Relaxed crystal structures

Y2Te3 (Pnma), relaxed in r2SCAN+rVV10:
{"group": "Pnma", "cell": {"a": 11.948, "b": 4.27, "c": 11.844}, "sites": [["Y", "4c", 0.9824, 0.25, 0.3116], ["Y", "4c", 0.3045, 0.25, 0.4985], ["Te", "4c", 0.0431, 0.25, 0.876], ["Te", "4c", 0.8825, 0.25, 0.5558], ["Te", "4c", 0.223, 0.25, 0.1943]]}

Y2Te3 (C2/m), relaxed in r2SCAN+rVV10:
{"group": "C2/m", "cell": {"a": 18.584, "b": 6.187, "c": 8.604, "beta": 136.05}, "sites": [["Y", "2a", 0, 0, 0], ["Y", "2c", 0, 0, 0.5], ["Y", "4i", 0.3336, 0, 0.4876], ["Te", "2b", 0, 0.5, 0], ["Te", "2d", 0, 0.5, 0.5], ["Te", "4i", 0.1625, 0, -0.0011], ["Te", "4i", 0.1736, 0, 0.5179]]}

Y3GaTe6 (Fdd2), relaxed in r2SCAN+rVV10:
{"group": "Fdd2", "cell": {"a": 11.178, "b": 9.081, "c": 26.588}, "sites": [["Y", "8a", 0, 0, 0.0417], ["Y", "8a", 0, 0, 0.2118], ["Y", "8a", 0, 0, 0.8813], ["Ga", "8a", 0, 0, 0.3448], ["Te", "16b", -0.0249, 0.2486, 0.2946], ["Te", "16b", -0.0175, 0.268, 0.4611], ["Te", "16b", 0.2252, 0.0152, 0.3808]]}

Y2Te3 (C2/m), relaxed in r2SCAN+rVV10:
{"group": "C2/m", "cell": {"a": 18.689, "b": 4.355, "c": 8.786, "beta": 102.58}, "sites": [["Y", "2a", 0, 0, 0], ["Y", "2c", 0, 0, 0.5], ["Y", "4i", 0.671, 0, 0.8153], ["Te", "4i", 0.5036, 0, 0.2494], ["Te", "4i", 0.1636, 0, 0.0686], ["Te", "4i", 0.1637, 0, 0.5753]]}

Y2Te3 (Immm), relaxed in r2SCAN:
{"group": "Immm", "cell": {"a": 4.084, "b": 4.44, "c": 17.625}, "sites": [["Y", "4j", 0.5, 0, 0.1319], ["Te", "4j", 0.5, 0, 0.315], ["Te", "2a", 0, 0, 0]]}

Y2Te3 (P-4m2), relaxed in r2SCAN:
{"group": "P-4m2", "cell": {"a": 4.251, "c": 8.775}, "sites": [["Y", "2g", 0, 0.5, 0.2608], ["Te", "2g", 0, 0.5, 0.6319], ["Te", "1a", 0, 0, 0]]}

Y2Te3 (P42/nmc), relaxed in r2SCAN:
{"group": "P4_2/nmc", "origin": 1, "cell": {"a": 4.254, "c": 17.528}, "sites": [["Y", "4d", 0, 0.5, 0.1306], ["Te", "4d", 0, 0.5, 0.316], ["Te", "2a", 0, 0, 0]]}

Y2Te3 (Cmcm), relaxed in r2SCAN:
{"group": "Cmcm", "cell": {"a": 4.224, "b": 14.154, "c": 10.84}, "sites": [["Y", "4a", 0, 0, 0], ["Y", "4c", 0, 0.2458, 0.25], ["Te", "4c", 0, 0.9028, 0.25], ["Te", "8f", 0, 0.6468, 0.4302]]}

Y2Te3 (Cmcm), no spin, relaxed in r2SCAN+rVV10:
{"group": "Cmcm", "cell": {"a": 4.209, "b": 14.088, "c": 10.762}, "sites": [["Y", "4a", 0, 0, 0], ["Y", "4c", 0, 0.2464, 0.25], ["Te", "4c", 0, 0.9037, 0.25], ["Te", "8f", 0, 0.6475, 0.4309]]}

Y2Te3 (Pnma), relaxed in r2SCAN+rVV10:
{"group": "Pnma", "cell": {"a": 10.959, "b": 4.198, "c": 13.978}, "sites": [["Y", "4c", 0.0221, 0.25, 0.2409], ["Y", "4c", 0.2791, 0.25, 0.0029], ["Te", "4c", 0.0452, 0.25, 0.6067], ["Te", "4c", 0.2647, 0.25, 0.3452], ["Te", "4c", 0.3985, 0.25, 0.6002]]}
